Relaxed structures from a DFT study of a vacancy of Se beside a vacancy of Se in the same plane in free-standing monolayer GeSe (puckered)

They can include metastable forms and reference structures, such as a clean host or a free molecule. Learned potentials proposed many of the starting structures, and made any amorphous part.

A slab (Ge50Se48, charge +2), relaxed in r2SCAN+rVV10:
98
Lattice="18.8253 0 0 0 23.1651 0 0 0 19" pbc="T T F"
Se 16.844 21.417 7.833
Se 1.944 2.778 7.911
Ge 0.035 4.479 7.923
Ge 14.861 23.115 7.921
Se 17.01 2.696 8.027
Ge 15.14 4.506 7.989
Ge 11.305 9.087 8.012
Ge 0.03 9.157 7.998
Ge 15.107 9.16 7.989
Ge 0.006 13.814 7.98
Ge 3.781 13.805 8.044
Ge 15.033 13.819 7.961
Ge 11.266 13.851 8.031
Ge 0.043 18.45 7.959
Ge 15.043 18.543 8.042
Ge 3.79 4.51 8.116
Ge 11.348 4.671 8.138
Ge 3.773 9.145 8.069
Ge 7.517 9.128 8.09
Se 13.136 12.108 8.148
Se 16.932 12.11 8.117
Ge 7.514 13.823 8.065
Se 16.934 16.814 8.149
Ge 3.711 18.569 8.103
Ge 11.218 18.58 8.116
Ge 11.187 23.15 8.11
Se 13.191 2.863 8.162
Se 9.387 7.345 8.208
Se 1.898 7.417 8.213
Se 13.233 7.401 8.156
Se 16.978 7.432 8.16
Se 1.89 12.095 8.162
Se 5.657 12.076 8.221
Se 9.407 12.112 8.227
Se 1.91 16.76 8.185
Se 13.15 16.864 8.19
Ge 7.414 18.613 8.167
Se 13.037 21.371 8.161
Ge 7.56 4.604 8.347
Se 5.648 7.408 8.293
Se 5.564 16.858 8.299
Se 9.3 16.891 8.261
Ge 7.58 0.153 8.375
Se 9.446 2.941 8.363
Se 9.297 21.439 8.384
Se 5.562 2.709 8.525
Se 5.368 22 8.692
Se 1.497 22.211 8.896
Ge 18.052 22.847 9.462
Ge 4.433 0.819 9.815
Ge 1.984 1.352 9.956
Ge 16.983 20.689 10.267
Se 15.059 0.476 10.399
Ge 17.141 1.946 10.398
Se 0.037 4.992 10.387
Se 15.164 5.048 10.444
Se 15.074 9.781 10.442
Se 18.814 9.788 10.449
Se 15.037 14.428 10.426
Se 7.547 9.744 10.54
Se 11.313 9.706 10.462
Se 3.747 9.771 10.518
Se 3.738 14.398 10.52
Se 18.804 14.413 10.454
Se 7.497 14.453 10.527
Se 11.274 14.509 10.493
Se 18.803 19.061 10.466
Se 11.388 0.584 10.564
Ge 13.263 2.312 10.619
Se 3.708 5.079 10.555
Se 11.392 5.211 10.598
Ge 17.042 6.768 10.608
Ge 13.337 6.869 10.631
Ge 1.863 11.505 10.631
Ge 13.179 11.473 10.603
Ge 16.947 11.518 10.585
Ge 16.923 16.119 10.619
Ge 13.183 16.182 10.635
Se 11.273 19.104 10.597
Se 3.651 19.235 10.587
Se 15.082 19.208 10.552
Ge 13.079 20.92 10.642
Se 7.564 5.199 10.746
Ge 1.829 6.794 10.667
Ge 9.482 6.948 10.706
Ge 5.645 11.476 10.682
Ge 9.443 11.456 10.677
Ge 1.865 16.11 10.652
Ge 5.596 16.139 10.744
Ge 9.36 16.201 10.703
Se 7.394 19.184 10.65
Ge 9.632 2.408 10.845
Ge 5.567 6.862 10.761
Ge 9.368 20.83 10.832
Se 7.791 0.664 10.858
Ge 5.561 20.897 11.009
Ge 1.744 20.79 11.093
Ge 5.917 2.263 11.167

A slab (Ge50Se48, charge +2), relaxed in r2SCAN+rVV10:
98
Lattice="18.8253 0 0 0 23.1651 0 0 0 19" pbc="T T F"
Ge 14.976 0.044 7.924
Ge 18.547 0.573 7.926
Se 16.986 2.751 7.868
Ge 0.136 4.444 7.858
Ge 3.719 18.433 7.935
Ge 0.072 18.503 7.915
Se 5.564 21.567 7.93
Ge 7.616 0.037 7.965
Ge 11.32 0.008 7.958
Ge 11.289 9.037 8.025
Ge 7.514 9.133 8.041
Ge 15.055 9.131 8.003
Ge 0.01 9.196 8.022
Ge 3.768 9.186 8.039
Ge 3.784 13.785 7.988
Ge 7.557 13.779 7.985
Ge 11.29 13.846 8.009
Ge 15.042 13.829 7.987
Ge 18.812 13.802 7.988
Ge 7.482 18.574 8.032
Ge 11.303 18.605 8.039
Ge 15.117 18.604 7.989
Se 17.016 21.688 8.039
Se 5.579 2.756 8.117
Se 9.376 2.878 8.113
Se 13.167 2.951 8.081
Ge 3.69 4.477 8.127
Ge 7.45 4.56 8.061
Ge 11.236 4.661 8.079
Ge 14.998 4.677 8.066
Se 1.885 16.702 8.114
Se 16.988 16.847 8.149
Se 9.429 21.435 8.113
Se 13.169 21.421 8.115
Se 9.374 7.346 8.201
Se 13.219 7.296 8.155
Se 5.627 7.424 8.213
Se 16.953 7.448 8.155
Se 1.887 7.462 8.166
Se 1.883 12.083 8.15
Se 5.67 12.061 8.164
Se 9.452 12.074 8.179
Se 13.152 12.115 8.191
Se 16.916 12.087 8.154
Se 5.643 16.802 8.161
Se 9.37 16.896 8.176
Se 13.212 16.902 8.174
Se 1.895 2.655 8.258
Se 2.102 22.287 9.115
Ge 4.413 22.952 9.646
Ge 17.209 2.088 10.245
Ge 1.116 1.27 10.267
Se 0.002 5.051 10.313
Ge 5.537 20.752 10.323
Se 11.327 0.62 10.418
Se 15.132 0.609 10.384
Se 7.55 14.424 10.438
Se 15.065 14.49 10.434
Se 3.758 19.065 10.439
Se 0.023 19.199 10.369
Se 15.174 19.278 10.442
Se 7.536 0.545 10.453
Ge 5.501 2.049 10.493
Ge 13.228 2.362 10.549
Se 7.455 5.045 10.529
Se 15.119 5.048 10.525
Se 3.742 5.097 10.541
Se 7.544 9.747 10.493
Se 11.312 9.665 10.465
Se 15.046 9.733 10.458
Se 3.759 9.773 10.495
Se 18.815 9.782 10.478
Se 3.772 14.4 10.455
Se 18.817 14.419 10.452
Se 11.294 14.542 10.458
Se 11.299 19.179 10.507
Se 7.459 19.26 10.535
Ge 17.026 21.039 10.497
Ge 9.436 2.34 10.57
Se 11.279 5.093 10.566
Ge 1.836 6.815 10.606
Ge 13.214 6.801 10.646
Ge 17.012 6.811 10.601
Ge 9.449 11.436 10.633
Ge 13.161 11.442 10.639
Ge 1.877 11.51 10.622
Ge 5.658 11.487 10.634
Ge 16.917 11.489 10.615
Ge 1.881 16.114 10.587
Ge 5.656 16.107 10.63
Ge 9.383 16.209 10.62
Ge 13.205 16.245 10.619
Ge 16.961 16.186 10.613
Ge 13.216 20.926 10.594
Ge 9.473 20.969 10.592
Ge 5.607 6.837 10.678
Ge 9.35 6.802 10.678
Ge 1.894 20.653 11.142

A slab (Ge50Se48, charge +2), relaxed in r2SCAN+rVV10:
98
Lattice="18.8253 0 0 0 23.1651 0 0 0 19" pbc="T T F"
Se 1.885 2.93 7.855
Ge 3.823 4.627 8.069
Ge 18.772 4.628 8.067
Se 5.591 2.782 8.258
Se 17.003 2.782 8.257
Ge 7.51 4.54 8.261
Ge 15.085 4.541 8.264
Ge 11.297 4.569 8.335
Se 1.885 7.525 8.304
Ge 11.298 9.076 8.33
Ge 3.794 9.247 8.254
Ge 7.568 9.169 8.298
Ge 15.028 9.167 8.299
Ge 18.801 9.245 8.255
Ge 3.782 13.82 8.294
Ge 7.554 13.844 8.307
Ge 15.039 13.843 8.309
Ge 18.81 13.82 8.295
Ge 11.297 13.873 8.318
Ge 11.296 0 8.418
Ge 7.477 0.051 8.443
Ge 15.116 0.053 8.445
Se 9.401 2.818 8.38
Se 13.193 2.818 8.381
Se 9.401 7.348 8.445
Se 13.195 7.346 8.447
Se 5.663 7.477 8.382
Se 16.932 7.474 8.384
Se 1.883 12.094 8.409
Se 5.681 12.098 8.433
Se 16.911 12.098 8.434
Se 9.384 16.894 8.439
Se 13.207 16.894 8.441
Ge 0.048 18.541 8.392
Ge 3.716 18.541 8.389
Ge 7.471 18.596 8.393
Ge 11.296 18.617 8.357
Ge 15.121 18.597 8.397
Se 9.44 12.123 8.484
Se 13.154 12.123 8.486
Se 1.882 16.781 8.523
Se 5.599 16.84 8.5
Se 16.991 16.841 8.505
Se 9.356 21.472 8.6
Se 13.237 21.473 8.602
Se 5.418 21.667 8.701
Se 17.176 21.672 8.703
Se 1.884 22.423 8.829
Ge 1.883 1.679 9.92
Ge 3.953 22.95 10.312
Ge 18.642 22.954 10.315
Se 0.069 5.1 10.543
Se 3.703 5.103 10.545
Ge 5.441 2.294 10.676
Ge 17.147 2.303 10.677
Se 7.438 5.033 10.741
Se 15.159 5.029 10.743
Ge 1.886 6.886 10.735
Se 3.773 9.771 10.723
Se 18.821 9.769 10.724
Se 11.298 5.09 10.822
Ge 5.578 6.819 10.827
Ge 17.019 6.816 10.829
Se 7.547 9.741 10.755
Se 11.297 9.695 10.777
Se 15.048 9.739 10.756
Se 3.772 14.379 10.764
Se 18.82 14.379 10.766
Se 7.531 14.477 10.76
Se 11.296 14.535 10.763
Se 15.06 14.476 10.763
Se 11.296 19.121 10.849
Se 7.432 0.746 10.865
Se 11.296 0.673 10.852
Se 15.161 0.75 10.867
Ge 9.414 2.428 10.875
Ge 13.176 2.429 10.875
Ge 9.356 6.79 10.907
Ge 13.24 6.788 10.908
Ge 1.884 11.503 10.873
Ge 5.666 11.489 10.892
Ge 9.433 11.459 10.934
Ge 13.161 11.458 10.936
Ge 16.928 11.488 10.893
Ge 5.617 16.151 10.946
Ge 9.392 16.242 10.889
Ge 13.199 16.241 10.891
Se 7.498 19.072 10.885
Se 15.094 19.074 10.889
Se 0.091 19.153 10.881
Se 3.674 19.152 10.878
Ge 1.883 16.084 10.97
Ge 16.974 16.149 10.95
Ge 9.394 20.838 11.046
Ge 13.197 20.838 11.049
Ge 5.615 20.758 11.101
Ge 16.977 20.761 11.102
Ge 1.884 21.007 11.145

A slab (Ge50Se48, charge +2, net moment 2 μB), relaxed in r2SCAN+rVV10:
98
Lattice="18.8253 0 0 0 23.1651 0 0 0 19" pbc="T T F"
Se 16.966 3.186 7.548
Ge 18.669 22.931 7.711
Ge 0.126 4.767 7.857
Ge 15.126 22.958 7.883
Se 5.631 2.948 7.957
Se 13.222 2.917 7.966
Ge 11.276 4.619 8.011
Ge 14.975 4.803 7.954
Ge 7.509 23.119 8.026
Ge 11.31 23.161 8.048
Se 1.792 2.81 8.096
Se 9.394 2.871 8.068
Ge 3.712 4.621 8.055
Ge 7.553 4.675 8.062
Se 17.005 21.159 8.182
Se 13.17 7.489 8.342
Se 16.967 7.518 8.312
Ge 7.538 9.185 8.305
Ge 11.27 9.213 8.312
Ge 15.049 9.242 8.272
Ge 0.025 9.278 8.284
Ge 3.793 9.257 8.312
Ge 3.679 18.442 8.335
Ge 15.064 18.46 8.323
Se 9.406 21.432 8.304
Se 13.201 21.395 8.292
Se 5.466 21.47 8.294
Se 9.416 7.437 8.384
Se 1.902 7.538 8.37
Se 5.635 7.463 8.358
Ge 3.8 13.818 8.432
Ge 7.532 13.837 8.418
Ge 15.042 13.836 8.394
Ge 18.822 13.82 8.416
Ge 11.274 13.854 8.42
Ge 0.085 18.396 8.352
Ge 11.289 18.544 8.361
Ge 7.482 18.568 8.366
Ge 3.944 0.278 8.457
Se 1.899 12.11 8.544
Se 16.924 12.104 8.54
Se 16.981 16.767 8.547
Se 5.677 12.088 8.576
Se 9.407 12.116 8.577
Se 13.153 12.12 8.554
Se 1.901 16.636 8.575
Se 5.609 16.832 8.596
Se 13.159 16.793 8.576
Se 9.372 16.87 8.597
Ge 17.539 1.576 9.225
Se 1.668 22.574 9.492
Se 15.481 0.763 10.237
Ge 5.226 1.898 10.188
Ge 1.07 1.951 10.32
Se 7.413 0.666 10.444
Ge 13.312 2.446 10.409
Se -0.001 5.005 10.361
Se 15.121 5.036 10.445
Se 11.38 0.712 10.457
Ge 9.393 2.395 10.534
Se 3.751 5.004 10.525
Se 11.338 4.98 10.524
Se 7.497 5.003 10.554
Ge 16.982 6.777 10.71
Ge 16.997 20.891 10.729
Ge 1.87 6.733 10.764
Ge 9.413 6.71 10.802
Ge 13.215 6.745 10.759
Ge 5.617 6.756 10.778
Se 3.774 9.707 10.795
Se 7.542 9.658 10.788
Se 11.295 9.687 10.789
Se 15.052 9.691 10.756
Se 18.823 9.726 10.766
Se 0.013 19.103 10.813
Se 3.696 19.225 10.774
Se 15.104 19.216 10.752
Se 7.461 19.342 10.785
Se 11.306 19.302 10.784
Ge 5.557 21.026 10.812
Ge 9.405 21.045 10.808
Ge 13.226 20.986 10.801
Se 3.792 14.389 10.903
Se 15.05 14.445 10.852
Se 18.812 14.383 10.887
Se 7.523 14.475 10.874
Se 11.271 14.479 10.877
Ge 1.891 11.444 10.988
Ge 5.676 11.409 11.017
Ge 9.406 11.406 11.011
Ge 13.173 11.422 10.991
Ge 16.926 11.436 10.98
Ge 16.948 16.134 11.027
Ge 13.171 16.185 11.035
Ge 1.89 16.085 11.051
Ge 5.629 16.166 11.064
Ge 9.394 16.213 11.051
Ge 1.813 20.693 11.452

A slab (Ge50Se48), relaxed in r2SCAN+rVV10:
98
Lattice="18.8253 0 0 0 23.1651 0 0 0 19" pbc="T T F"
Se 1.964 2.888 7.857
Ge 0.016 4.561 7.892
Ge 15.12 4.582 7.949
Se 16.984 2.817 7.973
Ge 0.044 9.22 7.987
Ge 3.784 9.196 8.046
Ge 11.301 9.207 8.012
Ge 15.113 9.243 7.983
Ge 11.247 13.838 8.029
Ge 15.059 13.896 8.026
Ge 3.848 4.541 8.101
Ge 11.353 4.676 8.101
Se 13.222 7.512 8.119
Se 16.988 7.503 8.118
Ge 7.498 9.208 8.072
Se 13.181 12.148 8.129
Se 16.957 12.183 8.131
Ge 0.018 13.92 8.052
Ge 3.754 13.912 8.092
Ge 7.497 13.857 8.077
Ge 11.216 18.471 8.144
Ge 14.925 23.026 8.135
Se 13.194 2.912 8.19
Se 1.909 7.471 8.163
Se 9.39 7.467 8.165
Se 5.605 12.147 8.202
Se 9.375 12.088 8.156
Se 1.885 12.173 8.179
Se 13.101 16.731 8.182
Se 9.316 16.778 8.245
Se 16.969 16.869 8.249
Ge 7.453 18.526 8.174
Ge 14.981 18.499 8.223
Ge 0.012 18.625 8.165
Ge 11.271 23.095 8.225
Ge 7.565 4.546 8.29
Se 5.65 7.454 8.251
Se 5.603 16.798 8.272
Se 1.888 16.907 8.32
Ge 3.786 18.65 8.322
Ge 7.607 0.088 8.422
Se 9.475 2.924 8.37
Se 13.065 21.311 8.382
Se 16.751 21.308 8.438
Se 9.351 21.417 8.449
Se 1.433 22.397 8.412
Se 5.584 2.702 8.523
Se 5.422 21.926 8.741
Ge 18.231 22.843 9.737
Ge 4.459 0.747 9.801
Ge 2.012 1.274 9.76
Ge 17.233 1.972 10.325
Se 0.04 5.071 10.358
Se 15.15 5.157 10.403
Se 0.002 9.829 10.438
Se 15.092 9.831 10.436
Se 15.075 0.625 10.525
Se 3.721 5.124 10.528
Se 11.375 5.301 10.542
Se 3.742 9.808 10.491
Se 7.516 9.806 10.516
Se 11.311 9.789 10.461
Se 7.476 14.404 10.532
Se 11.239 14.377 10.485
Se 15.058 14.459 10.489
Se 18.822 14.459 10.513
Se 11.425 0.633 10.645
Ge 1.842 6.847 10.611
Ge 17.043 6.844 10.564
Ge 9.465 7.007 10.643
Ge 13.321 6.958 10.582
Ge 9.415 11.531 10.611
Ge 13.195 11.535 10.577
Ge 1.872 11.551 10.623
Ge 16.966 11.568 10.579
Se 3.729 14.477 10.557
Ge 13.118 16.135 10.633
Se 11.204 18.96 10.635
Se 7.465 19.091 10.647
Se 18.81 19.245 10.631
Ge 13.276 2.402 10.663
Se 7.57 5.234 10.669
Ge 5.588 6.894 10.71
Ge 5.62 11.534 10.65
Ge 9.359 16.099 10.689
Ge 1.866 16.211 10.744
Ge 5.609 16.207 10.719
Ge 16.941 16.178 10.679
Se 14.876 18.824 10.703
Se 3.737 19.104 10.734
Ge 13.088 20.646 10.834
Ge 1.267 21.426 10.812
Se 7.822 0.677 10.881
Ge 9.651 2.422 10.861
Ge 16.728 20.64 10.89
Ge 9.38 20.729 10.873
Ge 5.909 2.233 11.143
Ge 5.546 20.72 11.076

A slab (Ge50Se48), relaxed in r2SCAN+rVV10:
98
Lattice="18.8253 0 0 0 23.1651 0 0 0 19" pbc="T T F"
Ge 4.062 0.37 7.941
Se 5.689 2.925 7.91
Ge 3.705 4.561 7.943
Ge 7.632 4.659 8.027
Ge 7.58 23.105 8.022
Ge 15.174 4.498 8.131
Ge 11.379 4.583 8.103
Ge 3.765 9.243 8.094
Ge 7.554 9.235 8.089
Ge 11.35 9.201 8.133
Ge 15.102 9.182 8.144
Ge 18.821 9.229 8.133
Ge 7.528 13.88 8.134
Se 9.454 2.88 8.179
Ge 0.089 4.435 8.186
Se 1.883 7.518 8.231
Se 5.659 7.51 8.199
Se 9.441 7.49 8.231
Ge 3.755 13.889 8.155
Ge 11.295 13.875 8.155
Ge 15.066 13.889 8.189
Ge 18.814 13.891 8.197
Ge 7.478 18.544 8.165
Ge 11.267 18.531 8.212
Ge 3.708 18.575 8.19
Se 5.585 21.519 8.216
Ge 11.324 23.111 8.187
Se 1.994 2.721 8.297
Se 17.044 2.725 8.262
Se 13.233 2.825 8.282
Se 13.222 7.453 8.279
Se 16.984 7.454 8.289
Se 9.416 12.136 8.263
Se 1.871 12.158 8.288
Se 5.641 12.155 8.261
Se 13.191 12.155 8.299
Se 16.936 12.155 8.32
Se 5.601 16.818 8.277
Se 9.37 16.82 8.314
Se 13.165 16.801 8.319
Ge 0.029 18.569 8.3
Ge 15.043 18.555 8.325
Se 9.429 21.386 8.294
Ge 15.08 23.09 8.305
Se 1.852 16.798 8.374
Se 16.97 16.858 8.396
Se 13.186 21.372 8.422
Se 17.006 21.441 8.605
Se 1.765 22.358 8.8
Ge 2.68 1.185 10.205
Ge 5.337 2.072 10.221
Ge 18.424 22.806 10.163
Se 7.412 0.609 10.44
Se 3.802 5.136 10.402
Se 7.517 5.129 10.483
Se 7.538 9.797 10.544
Se 11.258 0.611 10.616
Ge 17.248 1.955 10.637
Ge 9.342 2.34 10.641
Se 0.068 5.11 10.593
Se 15.133 5.097 10.575
Se 11.312 5.152 10.561
Ge 5.638 6.877 10.634
Se 0.013 9.808 10.59
Se 3.779 9.808 10.552
Se 11.308 9.789 10.582
Se 15.073 9.787 10.595
Se 3.769 14.454 10.613
Se 7.494 14.472 10.583
Se 11.262 14.452 10.605
Se 15.056 14.483 10.645
Se 3.682 19.22 10.575
Se 7.431 19.177 10.612
Se 15.08 0.593 10.722
Ge 13.245 6.84 10.725
Ge 17.011 6.833 10.739
Ge 1.934 6.859 10.666
Ge 9.408 6.868 10.679
Ge 1.896 11.535 10.731
Ge 5.658 11.534 10.706
Ge 9.418 11.526 10.708
Ge 13.193 11.517 10.743
Se 0 14.445 10.66
Ge 5.616 16.23 10.731
Se 11.211 19.088 10.68
Ge 5.518 20.9 10.69
Ge 13.179 2.338 10.755
Ge 16.949 11.524 10.761
Ge 1.895 16.175 10.814
Ge 9.375 16.183 10.758
Ge 13.143 16.193 10.767
Ge 16.952 16.179 10.833
Se 14.939 18.967 10.8
Se 0.037 19.129 10.789
Ge 9.342 20.849 10.76
Ge 13.111 20.777 10.876
Ge 16.877 20.657 11.026
Ge 1.553 21.137 11.09

A slab (Ge50Se48), relaxed in r2SCAN+rVV10:
98
Lattice="18.8253 0 0 0 23.1651 0 0 0 19" pbc="T T F"
Se 5.659 3.084 7.804
Ge 3.671 4.634 7.834
Ge 3.937 23.064 7.905
Ge 7.611 4.728 8.09
Ge 7.471 22.973 8.138
Se 9.401 2.898 8.227
Ge 15.175 4.529 8.247
Ge 11.362 4.575 8.207
Se 17.077 2.791 8.316
Ge 0.133 4.506 8.319
Ge 7.566 9.279 8.349
Se 5.616 21.214 8.288
Ge 11.292 23.104 8.32
Se 13.236 2.828 8.356
Se 9.454 7.543 8.435
Se 5.64 7.551 8.432
Ge 11.364 9.248 8.385
Ge 15.081 9.214 8.389
Ge 3.759 9.324 8.365
Ge 18.793 9.306 8.395
Ge 7.546 13.883 8.44
Ge 7.528 18.451 8.397
Ge 15.104 23.059 8.41
Se 13.213 7.469 8.481
Se 16.977 7.498 8.481
Se 1.867 7.602 8.458
Ge 3.757 13.913 8.473
Ge 11.307 13.854 8.463
Ge 15.066 13.886 8.5
Ge 18.796 13.906 8.516
Se 5.635 16.741 8.514
Ge 3.71 18.496 8.467
Ge 11.279 18.49 8.461
Se 9.399 21.378 8.501
Se 2.065 2.791 8.626
Se 9.424 12.11 8.555
Se 13.205 12.14 8.594
Se 16.93 12.145 8.629
Se 1.864 12.177 8.592
Se 5.644 12.169 8.559
Se 1.834 16.728 8.648
Se 9.426 16.741 8.597
Se 13.167 16.774 8.615
Ge 0.032 18.542 8.556
Ge 15.039 18.542 8.585
Se 13.172 21.384 8.596
Se 16.955 16.845 8.692
Se 17.011 21.39 8.739
Se 1.788 21.997 8.813
Ge 4.957 1.556 9.62
Ge 18.56 22.799 10.125
Se 3.816 5.183 10.35
Se 7.154 0.726 10.495
Se 7.528 5.121 10.578
Se 11.199 0.672 10.72
Ge 17.351 1.931 10.655
Ge 9.235 2.377 10.675
Se 0.047 5.138 10.743
Se 11.298 5.079 10.683
Se 15.132 5.064 10.711
Se 15.142 0.632 10.802
Ge 13.192 2.354 10.828
Ge 5.739 6.892 10.834
Se 3.777 9.818 10.827
Se 7.535 9.77 10.817
Se 7.48 19.117 10.836
Ge 5.524 20.802 10.807
Ge 3.103 2.76 10.949
Ge 9.436 6.83 10.856
Ge 13.227 6.778 10.903
Ge 16.967 6.844 10.912
Ge 1.888 6.876 10.858
Se 15.067 9.742 10.858
Se 0.009 9.788 10.869
Se 11.317 9.761 10.851
Se 11.287 14.41 10.916
Se 3.776 14.461 10.926
Se 7.515 14.453 10.885
Se 3.739 19.075 10.853
Se 11.219 19.136 10.913
Ge 1.884 11.541 11.025
Ge 5.668 11.538 10.995
Ge 9.432 11.5 10.993
Ge 13.2 11.487 11.032
Se 18.806 14.44 10.976
Se 15.051 14.473 10.954
Ge 5.634 16.245 10.987
Ge 9.406 16.152 11.049
Se 14.935 19.028 11.036
Se 0.034 19.134 11.025
Ge 9.327 20.852 10.972
Ge 16.927 11.495 11.061
Ge 1.884 16.182 11.094
Ge 13.146 16.182 11.067
Ge 16.939 16.19 11.131
Ge 13.12 20.834 11.065
Ge 16.921 20.732 11.196
Ge 1.571 21.166 11.192

A slab (Ge50Se48), relaxed in r2SCAN+rVV10:
98
Lattice="18.8253 0 0 0 23.1651 0 0 0 19" pbc="T T F"
Ge 18.642 0.192 7.915
Se 16.946 2.92 7.913
Ge 7.602 23.045 7.938
Ge 0.105 4.515 7.985
Ge 15.028 4.651 8.031
Se 5.636 21.387 7.997
Ge 11.314 23.096 8.021
Ge 15.062 23.065 7.963
Ge 4.112 0.275 8.127
Se 5.619 2.877 8.089
Se 9.377 2.869 8.138
Se 13.188 2.873 8.113
Ge 3.65 4.45 8.148
Ge 7.497 4.621 8.098
Ge 11.268 4.589 8.076
Ge 3.687 18.534 8.132
Ge 0.01 9.245 8.185
Ge 3.772 9.229 8.195
Ge 7.512 9.178 8.191
Ge 11.278 9.196 8.201
Ge 15.048 9.217 8.176
Ge 3.782 13.862 8.216
Ge 7.528 13.885 8.213
Ge 11.288 13.904 8.238
Ge 15.059 13.872 8.215
Ge 18.823 13.857 8.218
Ge 0.066 18.506 8.176
Ge 11.317 18.536 8.195
Ge 15.099 18.544 8.195
Ge 7.517 18.589 8.197
Se 9.472 21.323 8.17
Se 13.196 21.361 8.2
Se 17.002 21.411 8.177
Se 1.802 2.645 8.318
Se 1.889 7.523 8.306
Se 5.62 7.458 8.318
Se 9.403 7.457 8.326
Se 13.17 7.473 8.311
Se 16.948 7.507 8.281
Se 1.884 16.727 8.339
Se 9.398 16.842 8.349
Se 16.99 16.821 8.341
Se 5.605 16.873 8.333
Se 1.891 12.141 8.354
Se 5.667 12.14 8.372
Se 16.933 12.133 8.361
Se 9.413 12.168 8.381
Se 13.162 12.164 8.371
Se 13.222 16.815 8.36
Se 1.895 22.121 8.863
Ge 1.139 1.063 10.218
Ge 5.123 1.593 10.24
Ge 17.323 1.98 10.183
Se 7.442 0.467 10.368
Se 15.203 0.563 10.382
Se 18.817 5.084 10.448
Se 11.307 0.582 10.456
Se 15.099 5.062 10.506
Ge 5.603 21.06 10.472
Ge 9.308 2.24 10.575
Ge 13.241 2.292 10.556
Se 3.737 5.049 10.575
Se 7.492 5.063 10.568
Se 11.292 5.064 10.556
Se -0.002 9.799 10.645
Se 7.53 9.768 10.646
Se 15.049 9.783 10.635
Se 0.023 19.142 10.622
Se 3.728 19.237 10.555
Se 7.474 19.249 10.625
Se 11.324 19.166 10.635
Se 15.132 19.211 10.639
Ge 1.874 6.794 10.728
Ge 13.196 6.779 10.741
Ge 16.974 6.812 10.704
Se 3.77 9.798 10.654
Se 11.289 9.783 10.653
Se 0.004 14.453 10.674
Se 3.781 14.468 10.667
Se 7.513 14.536 10.653
Se 11.29 14.529 10.683
Se 15.078 14.488 10.662
Ge 9.419 20.914 10.664
Ge 13.202 20.908 10.688
Ge 17.01 20.943 10.654
Ge 5.599 6.785 10.757
Ge 9.382 6.784 10.764
Ge 1.885 11.524 10.804
Ge 5.66 11.512 10.818
Ge 9.402 11.504 10.82
Ge 13.173 11.513 10.811
Ge 16.932 11.514 10.806
Ge 1.891 16.179 10.8
Ge 5.625 16.246 10.792
Ge 13.198 16.233 10.81
Ge 16.966 16.2 10.804
Ge 9.399 16.268 10.798
Ge 1.851 20.809 11.087

A slab (Ge50Se48, charge +1, net moment 1 μB), relaxed in r2SCAN+rVV10:
98
Lattice="18.8253 0 0 0 23.1651 0 0 0 19" pbc="T T F"
Se 16.918 3.025 7.799
Ge 14.925 22.916 7.881
Ge 18.336 23.051 7.941
Se 1.912 2.719 8.035
Ge 0.104 4.572 7.96
Ge 15.044 4.744 8.015
Se 13.201 2.956 8.136
Se 16.785 21.134 8.063
Ge 3.758 4.446 8.224
Ge 11.332 4.703 8.187
Ge 0.051 9.211 8.196
Ge 11.261 9.2 8.23
Ge 15.099 9.244 8.175
Ge 0.018 13.853 8.241
Ge 15.032 13.854 8.228
Ge 14.99 18.429 8.218
Ge 0.027 18.473 8.204
Ge 11.271 23.083 8.179
Se 13.193 7.526 8.3
Se 16.983 7.5 8.276
Ge 3.77 9.165 8.29
Ge 7.479 9.154 8.301
Ge 3.778 13.829 8.304
Ge 7.482 13.825 8.325
Ge 11.225 13.844 8.291
Se 16.949 16.77 8.347
Ge 11.215 18.477 8.298
Ge 3.715 18.57 8.299
Se 13.059 21.267 8.292
Se 9.465 2.938 8.419
Ge 7.556 4.572 8.419
Se 9.375 7.42 8.368
Se 1.894 7.451 8.39
Se 1.893 12.119 8.411
Se 13.131 12.131 8.38
Se 16.94 12.147 8.357
Se 13.095 16.723 8.409
Se 1.915 16.775 8.432
Ge 7.426 18.578 8.374
Ge 7.658 0.106 8.451
Se 5.626 7.407 8.458
Se 5.632 12.081 8.477
Se 9.36 12.101 8.468
Se 9.276 16.824 8.484
Se 5.566 16.851 8.53
Se 9.365 21.396 8.491
Se 5.576 2.686 8.57
Se 5.48 21.931 8.743
Se 1.635 22.064 8.688
Ge 4.472 0.743 9.823
Ge 17.459 1.624 9.782
Ge 1.983 1.09 9.964
Se 15.224 0.555 10.255
Se 18.812 4.95 10.447
Se 15.133 5.113 10.501
Se 11.498 0.618 10.593
Ge 13.403 2.347 10.561
Se 15.075 9.789 10.643
Ge 16.883 20.825 10.595
Se 3.691 5.007 10.664
Se 11.396 5.208 10.659
Ge 17.044 6.775 10.701
Se 3.733 9.748 10.747
Se 11.291 9.738 10.694
Se 18.811 9.787 10.658
Se 11.233 14.45 10.75
Se 15.043 14.441 10.686
Se 18.813 14.446 10.703
Se 15.043 19.07 10.673
Se 18.785 19.11 10.651
Se 3.638 19.308 10.74
Se 7.565 5.149 10.827
Ge 1.801 6.712 10.813
Ge 9.472 6.911 10.837
Ge 13.307 6.904 10.754
Se 7.515 9.717 10.761
Ge 13.176 11.488 10.824
Ge 16.95 11.525 10.811
Se 3.735 14.42 10.77
Se 7.467 14.45 10.784
Ge 16.925 16.166 10.819
Se 11.267 19.066 10.759
Se 7.423 19.205 10.835
Ge 13.153 20.799 10.789
Se 7.853 0.654 10.917
Ge 9.705 2.398 10.891
Ge 5.554 6.786 10.902
Ge 1.863 11.497 10.865
Ge 5.625 11.453 10.927
Ge 9.393 11.453 10.913
Ge 1.868 16.157 10.896
Ge 9.347 16.173 10.935
Ge 13.141 16.156 10.866
Ge 5.585 16.16 10.976
Ge 9.418 20.836 10.951
Ge 1.679 20.91 11.006
Ge 5.582 20.939 11.103
Ge 5.928 2.197 11.201
